Relaxed point defects in CsAcTe2 (R-3m)

Each is one defect in a periodic cell, named by the atoms that it adds and removes. Nearby atoms may have rearranged, and its site needn't be the most stable one. Unless it was free, the lattice is the bulk crystal's, which may come from another functional.

One Te vacancy (Ac12Cs12Te23, charge +2), relaxed in r2SCAN+rVV10:
47
Lattice="9.7358 0 0 4.8679 8.4315 0 0 0 26.6475" pbc="T T T"
Te 9.71 5.592 2.397
Te 2.412 1.386 2.712
Te 7.353 1.349 2.776
Te 4.849 5.712 2.793
Ac 9.757 2.972 4.285
Ac 11.951 6.906 4.309
Ac 7.475 6.955 4.29
Ac 4.882 2.825 4.507
Te 7.393 4.263 6.202
Te 12.123 4.219 6.261
Te 9.719 8.407 6.272
Cs 9.743 5.627 9.045
Cs 2.505 1.45 9.111
Cs 7.248 1.456 9.098
Cs 4.882 5.551 9.095
Te 4.869 2.81 11.533
Te 9.733 2.804 11.493
Te 7.297 7.023 11.493
Te 12.169 7.024 11.493
Ac 0.002 0 13.365
Ac 7.317 4.223 13.382
Ac 12.165 4.221 13.38
Ac 9.739 8.426 13.38
Te 2.435 1.406 15.136
Te 7.307 1.408 15.135
Te 4.873 5.623 15.134
Te 9.742 5.626 15.15
Cs 4.87 2.811 17.775
Cs 9.738 2.81 17.774
Cs 7.303 7.028 17.774
Cs 12.173 7.028 17.775
Te 7.307 4.218 20.381
Te 12.163 4.215 20.384
Te 4.866 8.429 20.364
Te 9.733 8.425 20.385
Ac 2.422 1.398 22.15
Ac 7.31 1.401 22.147
Ac 4.869 5.627 22.146
Ac 9.736 5.621 22.172
Te 4.87 2.811 23.974
Te 9.738 2.81 24.032
Te 7.3 7.03 24.03
Te 12.182 7.034 24.023
Cs 4.87 0.067 26.43
Cs 2.501 4.18 26.43
Cs 7.214 4.164 26.434
Cs 14.597 8.426 26.502

One Te vacancy (Ac12Cs12Te23, charge +1, atomic moments summing to 0.2 μB), relaxed in r2SCAN+rVV10:
47
Lattice="9.7358 0 0 4.8679 8.4315 0 0 0 26.6475" pbc="T T T"
Te 9.736 5.62 2.612
Te 2.419 1.395 2.657
Te 7.312 1.398 2.666
Te 4.867 5.637 2.671
Ac 9.734 2.839 4.4
Ac 7.335 7.006 4.395
Ac 12.112 6.994 4.374
Ac 4.867 2.811 4.461
Te 7.335 4.235 6.237
Te 12.159 4.231 6.261
Te 9.743 8.425 6.268
Cs 2.444 1.414 8.965
Cs 7.304 1.419 8.961
Cs 4.879 5.616 8.959
Cs 9.742 5.627 8.963
Te 4.868 2.809 11.486
Te 9.734 2.804 11.495
Te 7.296 7.025 11.494
Te 12.175 7.027 11.491
Ac 0.002 0.001 13.347
Ac 4.872 0.001 13.341
Ac 2.437 4.218 13.342
Ac 7.305 4.217 13.344
Te 2.441 1.408 15.134
Te 7.304 1.408 15.136
Te 4.872 5.622 15.137
Te 9.741 5.624 15.132
Cs 4.869 2.81 17.772
Cs 9.739 2.811 17.769
Cs 7.305 7.027 17.77
Cs 12.17 7.026 17.771
Te 7.302 4.214 20.376
Te 12.166 4.213 20.381
Te 4.866 8.428 20.372
Te 9.733 8.428 20.382
Ac 2.43 1.403 22.178
Ac 7.305 1.404 22.176
Ac 4.869 5.622 22.175
Ac 9.735 5.619 22.183
Te 4.871 2.812 24.007
Te 9.739 2.812 24.027
Te 7.304 7.028 24.022
Te 12.174 7.029 24.019
Cs 4.867 0.021 26.545
Cs 2.455 4.202 26.546
Cs 7.275 4.2 26.548
Cs 14.598 8.427 26.56

One Ac vacancy (Ac11Cs12Te24, charge -2, atomic moments summing to 0.5 μB), relaxed in r2SCAN+rVV10:
47
Lattice="9.7358 0 0 4.8679 8.4315 0 0 0 26.6475" pbc="T T T"
Te 2.427 1.4 2.587
Te 7.303 1.402 2.588
Te 4.866 5.622 2.588
Te 9.734 5.619 2.591
Ac 4.868 2.811 4.44
Ac 9.738 2.813 4.447
Ac 7.306 7.027 4.446
Ac 12.172 7.028 4.446
Te 0.005 0.002 6.21
Te 4.873 0.013 6.204
Te 2.446 4.215 6.204
Te 7.293 4.212 6.203
Cs 9.715 5.616 8.938
Cs 2.389 1.392 9.097
Cs 7.389 1.38 9.108
Cs 4.88 5.706 9.105
Te 4.873 2.809 11.445
Te 12.016 6.941 11.43
Te 9.746 2.935 11.461
Te 7.396 6.991 11.475
Ac 2.436 4.214 13.318
Ac 7.303 4.214 13.319
Ac 9.739 8.427 13.317
Te 7.207 1.437 15.165
Te 2.594 1.484 15.204
Te 4.859 5.489 15.181
Te 9.734 5.617 15.194
Cs 9.726 2.72 17.534
Cs 7.219 7.043 17.534
Cs 12.217 7.036 17.544
Cs 4.892 2.811 17.706
Te 7.312 4.219 20.439
Te 12.158 4.215 20.437
Te 9.732 8.418 20.438
Te 14.6 8.427 20.431
Ac 2.433 1.403 22.196
Ac 7.3 1.403 22.196
Ac 4.867 5.617 22.195
Ac 9.737 5.62 22.203
Te 4.871 2.812 24.054
Te 9.739 2.809 24.057
Te 7.302 7.029 24.056
Te 12.179 7.031 24.056
Cs 0.001 0 26.644
Cs 4.869 0 26.644
Cs 2.435 4.216 26.644
Cs 7.302 4.215 26.644

One interstitial Te atom (Ac12Cs12Te25, charge -2), relaxed in r2SCAN+rVV10:
49
Lattice="9.7358 0 0 4.8679 8.4315 0 0 0 26.6475" pbc="T T T"
Cs 12.061 4.225 0.014
Cs 9.698 8.327 0.017
Te 2.422 1.396 2.626
Te 7.317 1.397 2.616
Te 4.87 5.628 2.615
Te 9.732 5.616 2.684
Ac 4.873 2.809 4.391
Ac 9.741 2.798 4.428
Ac 7.294 7.034 4.427
Ac 12.186 7.033 4.423
Te 4.878 0.01 6.233
Te 2.45 4.218 6.233
Te 7.309 4.22 6.226
Te 0.008 0.004 6.259
Cs 7.318 1.438 8.834
Cs 4.904 5.619 8.832
Cs 9.757 5.634 8.842
Cs 2.462 1.424 8.851
Te 4.91 2.835 11.335
Te 9.75 2.815 11.347
Te 7.309 7.037 11.345
Te 12.238 7.062 11.311
Ac 0.039 0.027 13.205
Ac 4.924 0.006 13.18
Ac 2.468 4.263 13.187
Ac 7.353 4.25 13.251
Te 9.803 5.663 14.836
Te 2.518 1.452 14.929
Te 7.34 1.414 14.994
Te 4.894 5.662 14.998
Cs 9.887 2.229 17.763
Cs 5.005 2.901 17.766
Cs 12.394 7.168 17.823
Cs 6.926 7.426 17.775
Te 9.492 5.439 18.47
Te 4.864 0.27 20.523
Te 2.679 4.07 20.534
Te 6.995 4.038 20.677
Te 14.555 8.394 20.724
Ac 9.697 5.589 21.737
Ac 2.455 1.411 22.376
Ac 7.235 1.39 22.452
Ac 4.826 5.568 22.465
Te 9.733 2.925 24.063
Te 12.03 6.945 24.121
Te 7.411 6.959 24.067
Te 4.82 2.776 24.386
Cs 4.87 8.425 26.515
Cs 7.366 4.242 26.632

One interstitial Te atom (Ac12Cs12Te25, charge -1, atomic moments summing to 0.5 μB), relaxed in r2SCAN+rVV10:
49
Lattice="9.7358 0 0 4.8679 8.4315 0 0 0 26.6475" pbc="T T T"
Cs 12.112 4.218 0.032
Cs 9.713 8.384 0.037
Te 2.43 1.402 2.621
Te 7.327 1.406 2.604
Te 4.883 5.635 2.603
Te 9.744 5.624 2.653
Ac 4.882 2.816 4.395
Ac 9.748 2.812 4.427
Ac 7.309 7.034 4.427
Ac 12.192 7.037 4.421
Te 4.886 0.017 6.234
Te 2.461 4.223 6.234
Te 7.311 4.221 6.229
Te 0.021 0.012 6.252
Cs 2.467 1.426 8.841
Cs 7.325 1.44 8.82
Cs 4.91 5.621 8.818
Cs 9.757 5.633 8.821
Te 12.234 7.056 11.334
Te 4.921 2.84 11.39
Te 9.751 2.834 11.385
Te 7.326 7.027 11.382
Ac 0.039 0.024 13.194
Ac 2.466 4.27 13.195
Ac 9.799 8.426 13.185
Ac 7.35 4.247 13.275
Te 2.542 1.459 14.913
Te 7.333 1.391 15.016
Te 4.876 5.667 15.025
Te 9.797 5.657 14.956
Cs 9.898 2.16 17.642
Cs 4.995 2.886 17.717
Cs 6.908 7.444 17.673
Cs 12.164 7.023 17.816
Te 9.164 5.218 18.767
Te 4.92 0.232 20.467
Te 2.687 4.15 20.476
Te 7.003 4.066 20.609
Te 14.569 8.411 20.622
Ac 9.725 5.611 21.946
Ac 2.49 1.438 22.295
Ac 7.283 1.377 22.422
Ac 4.832 5.638 22.447
Te 9.773 2.903 24.046
Te 7.408 7.017 24.055
Te 12.064 6.975 24.131
Te 4.859 2.807 24.274
Cs 0.026 0.012 26.575
Cs 7.381 4.256 26.64

One interstitial Cs atom (Ac12Cs13Te24, charge +1), loosely relaxed in r2SCAN+rVV10:
49
Lattice="9.7358 0 0 4.8679 8.4315 0 0 0 26.6475" pbc="T T T"
Cs 0.009 0.002 0.082
Cs 4.872 0.012 0.079
Cs 2.447 4.211 0.078
Cs 7.301 4.213 0.074
Te 2.434 1.403 2.632
Te 7.302 1.403 2.632
Te 4.869 5.618 2.633
Te 9.735 5.618 2.631
Ac 4.871 2.81 4.437
Ac 9.74 2.81 4.438
Ac 7.305 7.028 4.438
Ac 12.173 7.026 4.437
Te 0.005 0.002 6.241
Te 4.874 0.002 6.239
Te 2.44 4.219 6.238
Te 7.308 4.219 6.236
Cs 2.443 1.409 8.807
Cs 7.297 1.408 8.807
Cs 4.87 5.612 8.807
Cs 9.738 5.62 8.799
Te 4.87 2.81 11.419
Te 9.737 2.825 11.406
Te 7.315 7.016 11.404
Te 12.165 7.017 11.399
Ac 0.003 0 13.136
Ac 2.44 4.221 13.182
Ac 7.305 4.217 13.19
Ac 9.745 8.43 13.178
Te 2.473 1.424 15.001
Te 7.292 1.414 15.014
Te 4.873 5.611 15.017
Te 9.746 5.628 15.023
Cs 9.748 2.28 17.598
Cs 6.868 7.292 17.606
Cs 12.584 7.267 17.622
Cs 4.87 2.806 17.732
Cs 9.703 5.581 18.509
Te 4.878 0.045 20.448
Te 2.492 4.193 20.454
Te 7.232 4.174 20.467
Te 4.869 8.426 20.506
Ac 2.451 1.409 22.305
Ac 7.299 1.404 22.32
Ac 4.871 5.615 22.326
Ac 9.748 5.624 22.418
Te 4.872 2.809 24.101
Te 9.751 2.798 24.101
Te 7.305 7.04 24.105
Te 12.183 7.032 24.121

One interstitial Ac atom (Ac13Cs12Te24, charge +3), relaxed in r2SCAN+rVV10:
49
Lattice="9.7358 0 0 4.8679 8.4315 0 0 0 26.6475" pbc="T T T"
Cs 4.877 0.061 0.214
Cs 2.493 4.192 0.214
Cs 7.261 4.193 0.21
Cs 0.013 0.008 0.27
Te 2.44 1.406 2.65
Te 9.734 5.618 2.612
Te 7.296 1.406 2.651
Te 4.867 5.614 2.652
Ac 4.871 2.812 4.496
Ac 9.74 2.816 4.479
Ac 7.31 7.025 4.48
Ac 12.168 7.025 4.478
Te 0.005 0.002 6.279
Te 7.311 4.22 6.286
Te 12.173 4.223 6.286
Te 9.743 8.43 6.287
Cs 2.437 1.404 8.78
Cs 7.298 1.402 8.783
Cs 4.865 5.616 8.783
Cs 9.734 5.617 8.767
Te 4.87 2.81 11.513
Te 9.74 2.86 11.496
Te 7.351 6.998 11.495
Te 12.117 6.993 11.503
Ac 4.87 8.429 13.113
Ac 4.869 0.019 13.226
Ac 2.453 4.204 13.226
Ac 7.285 4.202 13.219
Te 2.458 1.417 15.048
Te 7.306 1.411 15.037
Te 4.878 5.623 15.035
Te 9.742 5.622 15.483
Cs 9.738 2.262 17.479
Cs 6.84 7.292 17.482
Cs 12.616 7.28 17.487
Cs 4.864 2.802 17.607
Ac 9.715 5.595 18.718
Te 7.359 4.245 20.326
Te 12.092 4.271 20.34
Te 9.748 8.318 20.343
Te 4.865 8.421 20.446
Ac 2.401 1.382 22.269
Ac 7.347 1.393 22.277
Ac 4.883 5.655 22.28
Ac 9.762 5.635 22.689
Te 4.873 2.806 23.897
Te 9.75 2.726 24.08
Te 7.239 7.076 24.082
Te 12.261 7.076 24.089

One interstitial Ac atom (Ac13Cs12Te24, charge +2, atomic moments summing to 0.4 μB), loosely relaxed in r2SCAN+rVV10:
49
Lattice="9.7358 0 0 4.8679 8.4315 0 0 0 26.6475" pbc="T T T"
Cs 4.877 0.028 0.124
Cs 2.471 4.213 0.132
Cs 7.282 4.213 0.13
Cs 4.882 8.418 0.181
Te 2.439 1.405 2.639
Te 7.3 1.404 2.639
Te 4.869 5.614 2.644
Te 9.736 5.618 2.621
Ac 4.872 2.81 4.473
Ac 9.74 2.812 4.466
Ac 7.308 7.026 4.467
Ac 12.173 7.026 4.466
Te 0.008 0.002 6.29
Te 4.877 0.001 6.284
Te 2.441 4.22 6.285
Te 7.309 4.218 6.287
Cs 2.447 1.404 8.798
Cs 7.291 1.399 8.801
Cs 4.864 5.608 8.804
Cs 9.734 5.615 8.781
Te 4.871 2.797 11.549
Te 9.736 2.839 11.491
Te 7.346 6.993 11.506
Te 12.116 6.987 11.513
Ac 4.865 8.422 13.146
Ac 2.431 4.198 13.264
Ac 7.309 4.203 13.262
Ac 9.734 8.425 13.272
Te 4.873 5.616 15.036
Te 2.441 1.401 15.062
Te 7.305 1.398 15.055
Te 9.748 5.574 15.441
Cs 9.73 2.299 17.546
Cs 6.843 7.263 17.531
Cs 12.616 7.256 17.543
Cs 4.855 2.816 17.637
Ac 9.711 5.654 18.827
Te 4.89 0.001 20.314
Te 7.285 4.244 20.317
Te 12.177 4.269 20.316
Te 9.734 0.011 20.459
Ac 2.418 1.403 22.272
Ac 7.336 1.413 22.284
Ac 4.876 5.649 22.263
Ac 9.764 5.591 22.563
Te 4.876 2.823 23.95
Te 9.755 2.712 24.08
Te 7.251 7.086 24.054
Te 12.25 7.088 24.074

Te in place of one Cs atom (Ac12Cs11Te25, charge +1), loosely relaxed in r2SCAN+rVV10:
48
Lattice="9.7358 0 0 4.8679 8.4315 0 0 0 26.6475" pbc="T T T"
Te 13.267 7.65 0.585
Te 7.4 1.372 2.404
Te 4.908 5.722 2.388
Te 2.389 1.359 2.597
Te 9.669 5.562 2.59
Ac 12.116 6.981 4.315
Ac 4.78 2.743 4.359
Ac 9.788 2.799 4.425
Ac 7.334 7.05 4.428
Te 7.231 4.16 6.092
Te 4.911 0.023 6.181
Te 2.486 4.221 6.18
Te 14.549 8.384 6.156
Cs 2.443 1.41 8.883
Cs 7.324 1.427 8.882
Cs 4.895 5.633 8.882
Cs 9.752 5.628 8.874
Te 4.883 2.828 11.47
Te 9.757 2.83 11.468
Te 7.324 7.042 11.469
Te 12.187 7.045 11.469
Ac 0.023 0.022 13.312
Ac 4.891 0.023 13.315
Ac 2.457 4.24 13.316
Ac 7.324 4.235 13.311
Te 2.458 1.43 15.127
Te 7.33 1.429 15.123
Te 4.899 5.647 15.122
Te 9.756 5.643 15.125
Cs 12.203 7.052 17.742
Cs 4.909 2.841 17.755
Cs 9.77 2.833 17.759
Cs 7.339 7.065 17.761
Te 4.962 0.021 20.419
Te 9.736 0.004 20.415
Te 2.49 4.289 20.418
Te 7.352 4.251 20.422
Ac 2.472 1.429 22.175
Ac 7.358 1.463 22.239
Ac 4.941 5.644 22.238
Ac 9.753 5.639 22.218
Te 4.891 2.826 24.045
Te 9.792 2.832 23.968
Te 7.338 7.07 23.972
Te 12.318 7.112 24.314
Cs 7.381 4.255 26.473
Cs 12.03 3.978 26.608
Cs 9.465 8.407 26.608

Te in place of one Cs atom (Ac12Cs11Te25, charge +3), relaxed in r2SCAN+rVV10:
48
Lattice="9.7358 0 0 4.8679 8.4315 0 0 0 26.6475" pbc="T T T"
Te 4.819 6.156 1.968
Te 2.302 1.319 2.383
Te 7.357 1.353 2.395
Te 9.709 5.621 2.531
Ac 4.828 2.591 4.255
Ac 9.714 2.808 4.321
Ac 7.286 7.03 4.317
Ac 12.121 7.048 4.333
Te 2.546 4.186 5.967
Te 7.141 4.166 5.967
Te 9.706 8.414 6.12
Te 14.577 8.413 6.105
Cs 4.852 5.609 8.828
Cs 9.717 5.582 8.838
Cs 2.412 1.426 8.85
Cs 7.287 1.423 8.854
Te 4.846 2.812 11.478
Te 9.716 2.809 11.483
Te 7.28 7.022 11.468
Te 12.151 7.021 11.469
Ac 7.285 4.219 13.311
Ac 12.157 4.218 13.31
Ac 9.722 8.429 13.302
Ac 14.587 8.428 13.305
Te 2.425 1.403 15.137
Te 7.29 1.406 15.143
Te 9.728 5.624 15.142
Te 4.854 5.626 15.151
Cs 9.734 2.798 17.75
Cs 4.824 2.789 17.765
Cs 7.299 7.03 17.764
Cs 12.132 7.032 17.776
Te 7.273 4.18 20.496
Te 14.576 8.405 20.506
Te 12.067 4.332 20.615
Te 9.744 8.278 20.692
Ac 2.423 1.446 22.267
Ac 7.324 1.398 22.332
Ac 9.544 5.467 22.328
Ac 4.869 5.613 22.303
Te 4.882 2.821 24.074
Te 9.757 2.718 24.19
Te 7.192 7.147 24.279
Te 12.706 7.272 24.688
Cs 2.374 4.11 26.633
Cs 7.347 4.163 26.613
Te 4.901 8.121 26.606
Cs 9.725 8.423 26.64

Te in place of one Cs atom (Ac12Cs11Te25, charge -1), loosely relaxed in r2SCAN+rVV10:
48
Lattice="9.7358 0 0 4.8679 8.4315 0 0 0 26.6475" pbc="T T T"
Cs 2.492 4.311 0.017
Cs 7.28 4.295 0.01
Cs 4.797 0.246 0.259
Te 4.872 5.617 2.735
Te 9.727 5.662 2.689
Te 2.411 1.483 2.776
Te 7.298 1.47 2.756
Ac 4.867 2.848 4.55
Ac 9.723 2.857 4.503
Ac 7.282 7.07 4.48
Ac 12.182 7.062 4.472
Te 9.731 0.037 6.344
Te 4.874 0.002 6.359
Te 7.317 4.278 6.378
Te 12.154 4.272 6.373
Cs 2.425 1.418 8.904
Cs 7.299 1.42 8.908
Cs 4.859 5.641 8.911
Cs 9.737 5.64 8.927
Te 4.862 2.812 11.523
Te 9.733 2.815 11.527
Te 7.295 7.028 11.525
Te 12.165 7.025 11.528
Ac 4.863 0 13.33
Ac 9.731 0.003 13.33
Ac 2.435 4.219 13.34
Ac 7.297 4.221 13.334
Te 2.431 1.401 15.145
Te 7.299 1.408 15.135
Te 4.871 5.634 15.155
Te 9.736 5.621 15.154
Cs 9.725 2.748 17.746
Cs 4.852 2.786 17.711
Cs 7.32 7.008 17.781
Cs 12.158 7.049 17.761
Te 4.88 0.078 20.34
Te 7.235 4.057 20.307
Te 2.461 4.156 20.278
Te 4.872 8.364 20.314
Ac 9.666 5.545 21.886
Ac 4.856 5.494 22.124
Ac 2.382 1.359 22.275
Ac 7.425 1.272 22.383
Te 9.79 3.019 23.934
Te 4.885 2.793 23.988
Te 7.735 7.097 24.103
Te 11.463 7.06 24.167
Te 4.679 7.417 24.626

Te in place of one Cs atom (Ac12Cs11Te25, charge -3), relaxed in r2SCAN+rVV10:
48
Lattice="9.7358 0 0 4.8679 8.4315 0 0 0 26.6475" pbc="T T T"
Cs 7.319 4.126 0.07
Cs 2.578 4.409 0.052
Te 10.06 1.621 0.831
Te 9.738 5.673 2.67
Te 6.941 1.289 2.773
Te 4.912 5.579 2.819
Te 2.83 1.231 2.934
Ac 9.76 2.592 3.974
Ac 12.146 6.99 4.504
Ac 7.369 6.93 4.591
Ac 4.916 2.858 4.744
Te 12.04 4.173 6.303
Te 4.876 8.421 6.267
Te 7.515 4.091 6.374
Te 9.774 8.361 6.524
Cs 2.356 1.389 8.843
Cs 4.863 5.551 8.788
Cs 7.385 1.34 8.894
Cs 9.764 5.539 8.916
Te 4.845 2.762 11.481
Te 9.733 2.77 11.511
Te 7.274 6.981 11.467
Te 12.17 6.966 11.507
Ac 2.435 4.178 13.305
Ac 7.285 4.178 13.29
Ac 4.858 8.395 13.303
Ac 9.725 8.391 13.274
Te 2.43 1.367 15.132
Te 7.295 1.382 15.116
Te 4.877 5.601 15.126
Te 9.723 5.594 15.128
Cs 4.839 2.793 17.673
Cs 9.708 2.791 17.712
Cs 7.276 7.014 17.71
Cs 12.152 7.021 17.7
Te 4.829 0.031 20.221
Te 2.43 4.205 20.221
Te 7.212 4.202 20.226
Te 14.562 8.418 20.253
Ac 2.383 1.409 22.142
Ac 7.278 1.413 22.136
Ac 4.82 5.637 22.148
Ac 9.696 5.623 22.059
Te 9.704 2.862 23.772
Te 7.288 7.003 23.847
Te 4.837 2.818 23.918
Te 12.09 7.031 23.866
Cs 4.668 0.005 26.62

Te in place of one Cs atom (Ac12Cs11Te25, charge +2, atomic moments summing to 0.6 μB), relaxed in r2SCAN+rVV10:
48
Lattice="9.7358 0 0 4.8679 8.4315 0 0 0 26.6475" pbc="T T T"
Te 4.881 8.117 0.016
Cs 9.703 8.427 0.005
Te 4.734 6.194 2.04
Te 2.285 1.388 2.481
Te 7.155 1.47 2.566
Te 9.666 5.637 2.563
Ac 7.235 7.064 4.345
Ac 4.724 2.671 4.419
Ac 9.624 2.833 4.366
Ac 12.033 7.119 4.383
Te 7.11 4.242 6.067
Te 12.134 4.28 6.084
Te 14.531 8.43 6.143
Te 4.751 0.003 6.21
Cs 2.362 1.428 8.898
Cs 7.271 1.42 8.885
Cs 4.824 5.626 8.869
Cs 9.672 5.578 8.879
Te 4.842 2.803 11.468
Te 9.703 2.798 11.486
Te 7.269 7.012 11.472
Te 12.139 7.011 11.46
Ac 7.278 4.207 13.31
Ac 12.152 4.208 13.299
Ac 9.716 8.42 13.292
Ac 14.576 8.414 13.301
Te 2.421 1.393 15.12
Te 7.284 1.393 15.136
Te 4.851 5.61 15.143
Te 9.729 5.616 15.131
Cs 4.828 2.752 17.717
Cs 9.757 2.77 17.703
Cs 7.307 7.02 17.719
Cs 12.175 7.012 17.734
Te 7.307 4.121 20.401
Te 2.486 4.251 20.518
Te 4.896 8.38 20.478
Te 9.854 8.313 20.559
Ac 9.636 5.436 22.143
Ac 2.513 1.378 22.235
Ac 7.39 1.377 22.305
Ac 4.971 5.584 22.268
Te 9.826 2.75 24.097
Te 4.938 2.793 24.06
Te 7.436 7.002 24.062
Te 12.799 7.252 24.678
Cs 2.373 4.101 26.631
Cs 7.358 4.168 26.607

Te in place of one Ac atom (Ac11Cs12Te25, charge +1), relaxed in r2SCAN+rVV10:
48
Lattice="9.7358 0 0 4.8679 8.4315 0 0 0 26.6475" pbc="T T T"
Cs 2.436 4.214 -0.001
Cs 7.304 4.214 -0.001
Cs 4.87 8.43 -0.001
Cs 9.738 8.429 -0.002
Te 2.44 1.405 2.637
Te 7.296 1.406 2.637
Te 4.868 5.613 2.637
Te 9.735 5.616 2.63
Ac 4.87 2.81 4.448
Ac 9.738 2.807 4.431
Ac 7.304 7.024 4.432
Ac 12.171 7.025 4.43
Te 0.006 0 6.268
Te 7.32 4.222 6.293
Te 12.165 4.226 6.29
Te 9.743 8.421 6.289
Cs 2.434 1.399 8.809
Cs 7.308 1.395 8.816
Cs 4.868 5.622 8.816
Cs 9.737 5.617 8.854
Te 4.873 2.807 11.535
Te 9.757 2.594 11.623
Te 7.132 7.142 11.628
Te 12.362 7.129 11.646
Ac 2.436 4.207 13.322
Ac 7.309 4.207 13.318
Te 4.871 8.421 13.323
Ac 9.74 8.425 13.32
Te 2.258 1.288 15
Te 7.483 1.272 15.012
Te 4.856 5.832 15.015
Te 9.737 5.614 15.108
Cs 4.872 2.808 17.789
Cs 9.742 2.799 17.827
Cs 7.303 7.027 17.829
Cs 12.176 7.024 17.835
Te 4.866 0.007 20.354
Te 2.443 4.201 20.354
Te 7.29 4.201 20.35
Te 4.868 8.425 20.377
Ac 2.437 1.403 22.214
Ac 7.305 1.402 22.213
Ac 4.871 5.618 22.212
Ac 9.738 5.618 22.195
Te 4.873 2.81 24.015
Te 9.74 2.816 24.007
Te 7.311 7.022 24.007
Te 12.168 7.021 24.006

Te in place of one Ac atom (Ac11Cs12Te25, charge -1), relaxed in r2SCAN+rVV10:
48
Lattice="9.7358 0 0 4.8679 8.4315 0 0 0 26.6475" pbc="T T T"
Cs 4.865 0.013 0.016
Cs 9.733 0.018 -0.002
Cs 7.31 4.228 0.003
Cs 12.154 4.228 0.004
Te 2.404 1.369 2.604
Te 7.313 1.37 2.605
Te 4.86 5.593 2.595
Te 9.727 5.592 2.626
Ac 4.863 2.762 4.409
Ac 7.284 6.993 4.448
Ac 12.177 6.993 4.447
Ac 9.729 2.779 4.46
Te 2.476 4.167 6.22
Te 7.254 4.167 6.223
Te 9.732 8.397 6.213
Te 4.862 8.404 6.265
Cs 9.735 5.447 8.763
Cs 2.477 1.332 8.985
Cs 7.233 1.32 8.996
Cs 4.87 5.625 9.035
Te 9.714 2.743 11.346
Te 4.837 2.801 11.531
Te 7.832 7.007 11.523
Te 11.642 6.998 11.535
Te 4.866 7.182 12.441
Ac 7.409 4.121 13.243
Ac 12.001 4.105 13.249
Ac 4.872 0.205 13.695
Te 4.83 5.745 14.858
Te 9.709 5.638 15.244
Te 2.444 1.604 15.338
Te 7.283 1.626 15.337
Cs 7.199 7.112 17.644
Cs 4.859 3.044 17.749
Cs 12.203 7.128 17.654
Cs 9.731 2.873 17.754
Te 9.727 0.045 20.434
Te 4.856 0.064 20.385
Te 7.299 4.301 20.448
Te 12.164 4.304 20.447
Ac 2.435 1.466 22.201
Ac 7.29 1.464 22.201
Ac 4.867 5.685 22.242
Ac 9.733 5.698 22.216
Te 9.735 2.865 24.035
Te 4.868 2.859 24.059
Te 7.31 7.097 24.063
Te 12.165 7.096 24.064

Te in place of one Ac atom (Ac11Cs12Te25, charge -3), relaxed in r2SCAN+rVV10:
48
Lattice="9.7358 0 0 4.8679 8.4315 0 0 0 26.6475" pbc="T T T"
Cs 2.431 4.206 0.016
Cs 7.288 4.204 0.022
Cs 4.85 8.401 0.013
Cs 9.727 8.404 0.003
Te 2.407 1.336 2.534
Te 7.265 1.343 2.551
Te 4.836 5.586 2.579
Te 9.724 5.579 2.566
Ac 4.822 2.743 4.407
Ac 9.716 2.738 4.386
Ac 7.294 6.984 4.433
Ac 12.146 6.993 4.461
Te 7.269 4.123 6.099
Te 12.127 4.143 6.155
Te 4.869 8.395 6.201
Te 9.717 8.408 6.213
Cs 9.549 5.34 8.799
Cs 4.855 5.378 8.85
Cs 2.377 1.338 9.238
Cs 7.625 1.385 9.342
Te 11.212 7.097 11.317
Te 4.954 2.9 11.533
Te 7.595 6.964 11.476
Te 9.98 3.093 11.606
Te 4.482 7.295 11.721
Ac 12.399 4.679 13.302
Ac 7.459 4.211 13.436
Ac 4.666 0.308 13.604
Te 7.296 1.397 15.206
Te 2.413 1.893 15.286
Te 9.795 5.826 15.302
Te 5.136 5.494 15.433
Cs 9.594 2.919 17.587
Cs 12.345 7.049 17.574
Cs 7.276 7.373 17.559
Cs 4.946 2.749 17.738
Te 9.729 0.031 20.493
Te 12.155 4.212 20.482
Te 7.3 4.251 20.502
Te 9.756 8.413 20.504
Ac 2.443 1.407 22.231
Ac 7.301 1.426 22.239
Ac 4.857 5.633 22.219
Ac 9.74 5.617 22.241
Te 4.868 2.826 24.096
Te 9.749 2.807 24.108
Te 7.296 7.03 24.095
Te 12.178 7.04 24.095

Te in place of one Ac atom (Ac11Cs12Te25, charge -2, atomic moments summing to 0.5 μB), relaxed in r2SCAN+rVV10:
48
Lattice="9.7358 0 0 4.8679 8.4315 0 0 0 26.6475" pbc="T T T"
Cs 4.857 0.006 0.003
Cs 7.295 4.236 0.001
Cs 12.158 4.232 0.003
Te 2.414 1.365 2.578
Te 7.299 1.365 2.572
Te 4.858 5.607 2.589
Te 9.725 5.596 2.6
Ac 4.865 2.765 4.409
Ac 9.729 2.767 4.431
Ac 7.299 7 4.459
Ac 12.164 7.002 4.452
Te 2.456 4.153 6.17
Te 7.281 4.152 6.182
Te 4.863 8.4 6.232
Te 9.735 8.425 6.223
Cs 9.764 5.417 8.784
Cs 4.875 5.462 8.968
Cs 2.316 1.318 9.155
Cs 7.39 1.28 9.182
Te 7.938 7 11.443
Te 4.835 2.755 11.508
Te 9.701 2.934 11.478
Te 11.635 6.942 11.48
Te 4.923 7.164 12.074
Ac 12.105 4.196 13.326
Ac 7.277 4.295 13.289
Ac 4.905 0.193 13.666
Te 4.812 5.722 15.112
Te 2.466 1.567 15.319
Te 7.274 1.668 15.306
Te 9.713 5.663 15.283
Cs 7.202 7.116 17.6
Cs 12.186 7.177 17.599
Cs 9.74 2.849 17.677
Cs 4.839 3.017 17.699
Te 4.847 0.058 20.434
Te 9.718 0.042 20.463
Te 7.292 4.282 20.472
Te 12.145 4.293 20.471
Ac 2.421 1.464 22.208
Ac 7.283 1.457 22.21
Ac 4.855 5.672 22.231
Ac 9.719 5.689 22.218
Te 4.86 2.855 24.078
Te 9.725 2.867 24.067
Te 7.293 7.09 24.076
Te 12.161 7.084 24.08
Cs 9.727 0.016 26.642
